Relaxed structures: Cmce KO(110) on I-42d CuInSe2(110)

3 cells of KO(110) on 2 of CuInSe2(110), with [1-1-2] along [1-10]; the film is strained by +4.1% and −1.4% in the plane and −1.3% along its normal. The learned potential PET-MAD placed the film on the substrate, for up to three pairs of terminations. DFT then relaxed up to 6 Å on each side of the interface, with the rest of the substrate held and the rest of the film rigid, and the same atoms of each slab alone.

The interface (22 Cu, 22 In, 48 K, 48 O and 44 Se atoms), relaxed in r2SCAN+rVV10:
184
Lattice="4.7131 6.689 0 -9.4933 6.689 0 0 0 53.76" pbc="T T F"
Se -6.941 7.616 6.844
Se 0.162 7.616 6.844
Se -2.388 4.078 7.011
Se -4.778 10.767 7.011
In -9.012 6.515 7.716
In -1.908 6.515 7.716
Cu -6.826 9.763 7.732
Cu 0.277 9.763 7.732
Cu -6.184 6.815 8.953
Cu 0.919 6.815 8.953
Se -5.91 4.343 9.056
Se 1.193 4.343 9.056
In -1.187 3.265 9.158
In -3.577 9.954 9.158
Se -3.761 7.378 9.289
Se 3.342 7.378 9.289
Se -7.209 7.451 11.057
Se -0.106 7.451 11.057
In -4.744 3.377 11.18
In 2.359 3.377 11.18
Cu -2.399 6.683 11.164
Cu 4.705 6.683 11.164
Se -2.302 4.273 11.315
Se -4.692 10.962 11.315
Se -1.115 0.937 13.105
Se -3.506 7.626 13.105
Cu -1.195 3.345 13.229
In -5.942 6.689 13.229
In 1.161 6.689 13.229
Cu -3.585 10.034 13.229
Se 1.099 4.08 13.352
Se -1.291 10.769 13.352
Se -2.453 4.08 15.151
Se -4.843 10.769 15.151
In 0 0 15.274
Cu -4.747 3.344 15.274
Cu 2.357 3.344 15.274
In -2.39 6.689 15.274
Se -7.057 7.626 15.398
Se 0.046 7.626 15.398
Se -5.862 4.282 17.196
Se 1.241 4.282 17.196
In -1.195 3.345 17.32
Cu -5.942 6.689 17.32
Cu 1.161 6.689 17.32
In -3.585 10.034 17.32
Se -3.648 7.424 17.444
Se 3.455 7.424 17.444
Se -7.199 7.424 19.242
Se -0.096 7.424 19.242
Cu 0 0 19.366
In -4.747 3.344 19.366
In 2.357 3.344 19.366
Cu -2.39 6.689 19.366
Se -2.31 4.282 19.489
Se -4.701 10.971 19.489
Se -1.115 0.937 21.288
Se -3.506 7.626 21.288
Cu -1.195 3.345 21.411
In -5.942 6.689 21.411
In 1.161 6.689 21.411
Cu -3.585 10.034 21.411
Se 1.099 4.08 21.535
Se -1.291 10.769 21.535
Se -2.587 4.112 23.215
Se -4.754 10.728 23.349
Cu -7.029 9.985 23.375
In -4.74 13.328 23.419
In -2.437 6.703 23.472
Se -7.02 7.596 23.625
Se -0.017 7.672 23.573
Cu -0.163 10.083 23.577
In -1.073 3.322 25.14
Se 1.275 4.398 25.16
Se 3.34 7.451 25.47
Se -5.809 4.299 25.624
Cu 0.923 6.78 25.613
In -3.557 10.018 25.581
Cu -6.093 6.704 25.711
Se -3.651 7.409 25.704
Cu -1.577 6.641 26.586
Cu -9.192 6.554 26.855
In 2.031 3.352 27.399
Se -1.763 4.347 27.387
Se -4.975 11.004 27.527
In -4.139 3.397 27.565
Se -7.242 7.514 27.664
Se 0.233 7.539 27.797
K -2.251 11.379 28.997
O 1.06 4.171 29.082
K 2.699 6.112 29.407
O -4.448 4.358 29.458
K -2.74 6.607 29.478
O -3.163 9.049 29.911
K -0.817 2.667 30.17
O 1.719 3.722 30.34
O -3.343 3.765 30.267
K -5.629 8.826 30.339
K -0.82 8.973 30.706
O -3.416 10.22 30.794
O 3.066 7.09 31.7
K 0.634 5.685 31.844
K -4.093 12.374 31.861
K -4.268 5.641 31.951
O -1.669 6.788 31.964
O -6.553 6.874 31.984
O -0.81 1.219 32.638
K -3.136 2.372 32.74
K 1.602 2.36 32.698
O -5.617 7.715 32.799
O -0.801 7.625 32.871
K -3.252 8.827 32.857
O -4.033 4.403 34.228
O 0.744 4.428 34.207
K 3.086 5.694 34.173
K -6.454 5.638 34.287
K -1.66 5.61 34.292
O -4.095 11.109 34.278
K -0.777 2.324 35.1
O -3.178 3.57 35.137
O 1.558 3.57 35.137
K -5.535 9.013 35.1
K -0.799 9.013 35.1
O -3.2 10.259 35.137
K -3.953 5.67 36.597
K 0.782 5.67 36.597
O -6.311 6.894 36.599
O -1.575 6.894 36.599
O 3.16 6.894 36.599
K -3.976 12.359 36.597
O -0.693 1.095 37.469
K -3.053 2.317 37.47
O -5.451 7.784 37.469
O -0.715 7.784 37.469
K -7.811 9.006 37.47
K -3.076 9.006 37.47
O -3.825 4.411 38.934
O 0.911 4.411 38.934
O -3.847 11.1 38.934
K -6.228 5.664 38.968
K -1.493 5.664 38.968
K 3.243 5.664 38.968
K -0.604 2.324 39.835
K -5.362 9.013 39.835
K -0.627 9.013 39.835
O -3.005 3.57 39.872
O 1.731 3.57 39.872
O -3.027 10.259 39.872
K -3.781 5.67 41.332
K 0.955 5.67 41.332
O -6.138 6.894 41.334
O -1.403 6.894 41.334
O 3.333 6.894 41.334
K -3.803 12.359 41.332
O -0.52 1.095 42.204
K -2.881 2.317 42.205
O -5.278 7.784 42.204
O -0.543 7.784 42.204
K -7.639 9.006 42.205
K -2.903 9.006 42.205
K -6.09 5.656 43.695
K -1.354 5.656 43.695
K 3.381 5.656 43.695
O -3.701 4.431 43.751
O 1.035 4.431 43.751
O -3.723 11.12 43.751
K -0.455 2.335 44.504
K -5.213 9.024 44.504
K -0.477 9.024 44.504
O -2.84 3.576 44.654
O 1.895 3.576 44.654
O -2.862 10.265 44.654
O -6.005 6.919 45.977
O -1.27 6.919 45.977
O 3.466 6.919 45.977
K -3.714 5.69 46.111
K 1.022 5.69 46.111
K -3.736 12.379 46.111
O -0.331 1.126 46.772
O -5.089 7.815 46.772
O -0.354 7.815 46.772
K -2.706 2.103 46.93
K -7.464 8.792 46.93
K -2.728 8.792 46.93

The strained slab of Cmce KO(110) alone (48 K and 48 O atoms), relaxed in r2SCAN+rVV10:
96
Lattice="4.7131 6.689 0 -9.4933 6.689 0 0 0 30.72" pbc="T T F"
K -6.595 5.443 6.644
K -1.859 5.44 6.639
K 2.876 5.443 6.645
O -4.235 4.473 6.834
O 0.501 4.472 6.833
O -4.258 11.161 6.834
K -0.862 2.359 7.502
K -5.618 9.045 7.496
K -0.884 9.047 7.499
O -3.296 3.592 7.616
O 1.439 3.591 7.617
O -3.319 10.28 7.617
O -6.461 6.929 8.94
O -1.726 6.929 8.94
O 3.009 6.929 8.941
K -4.107 5.697 9.084
K 0.626 5.696 9.084
K -4.132 12.386 9.085
O -0.855 1.098 9.844
O -5.612 7.787 9.841
O -0.877 7.787 9.841
K -3.207 2.328 9.9
K 1.53 2.328 9.899
K -3.229 9.017 9.899
O -4.049 4.432 11.402
O 0.687 4.432 11.402
K -6.42 5.671 11.357
K -1.684 5.671 11.358
K 3.05 5.671 11.359
O -4.072 11.121 11.402
K -0.78 2.332 12.242
K -5.538 9.021 12.242
K -0.802 9.021 12.242
O -3.18 3.578 12.279
O 1.555 3.578 12.279
O -3.202 10.267 12.279
K -3.956 5.678 13.739
K 0.779 5.678 13.739
O -6.314 6.902 13.74
O -1.578 6.902 13.74
O 3.157 6.902 13.74
K -3.978 12.367 13.739
O -0.696 1.103 14.611
K -3.056 2.325 14.612
O -5.454 7.792 14.611
O -0.718 7.792 14.611
K -7.814 9.014 14.612
K -3.079 9.014 14.612
O -3.828 4.419 16.075
O 0.908 4.419 16.075
K -6.231 5.672 16.11
K -1.496 5.672 16.11
K 3.24 5.672 16.11
O -3.85 11.108 16.075
K -0.607 2.332 16.977
O -3.008 3.578 17.014
O 1.728 3.578 17.014
K -5.365 9.021 16.977
K -0.63 9.021 16.977
O -3.03 10.267 17.014
K -3.783 5.678 18.474
K 0.952 5.678 18.474
O -6.141 6.902 18.475
O -1.405 6.902 18.475
O 3.33 6.902 18.475
K -3.806 12.367 18.474
O -0.523 1.103 19.346
K -2.883 2.325 19.347
O -5.281 7.792 19.346
O -0.546 7.792 19.346
K -7.641 9.014 19.347
K -2.906 9.014 19.347
K -6.093 5.664 20.837
K -1.357 5.664 20.837
K 3.378 5.664 20.837
O -3.703 4.439 20.892
O 1.032 4.439 20.892
O -3.726 11.128 20.892
K -0.458 2.343 21.646
K -5.215 9.032 21.646
K -0.48 9.032 21.646
O -2.843 3.584 21.796
O 1.893 3.584 21.796
O -2.865 10.273 21.796
O -6.008 6.927 23.119
O -1.272 6.927 23.119
O 3.463 6.927 23.119
K -3.717 5.697 23.252
K 1.019 5.697 23.252
K -3.739 12.386 23.252
O -0.334 1.133 23.914
O -5.092 7.822 23.914
O -0.356 7.822 23.914
K -2.709 2.111 24.072
K -7.466 8.8 24.072
K -2.731 8.8 24.072
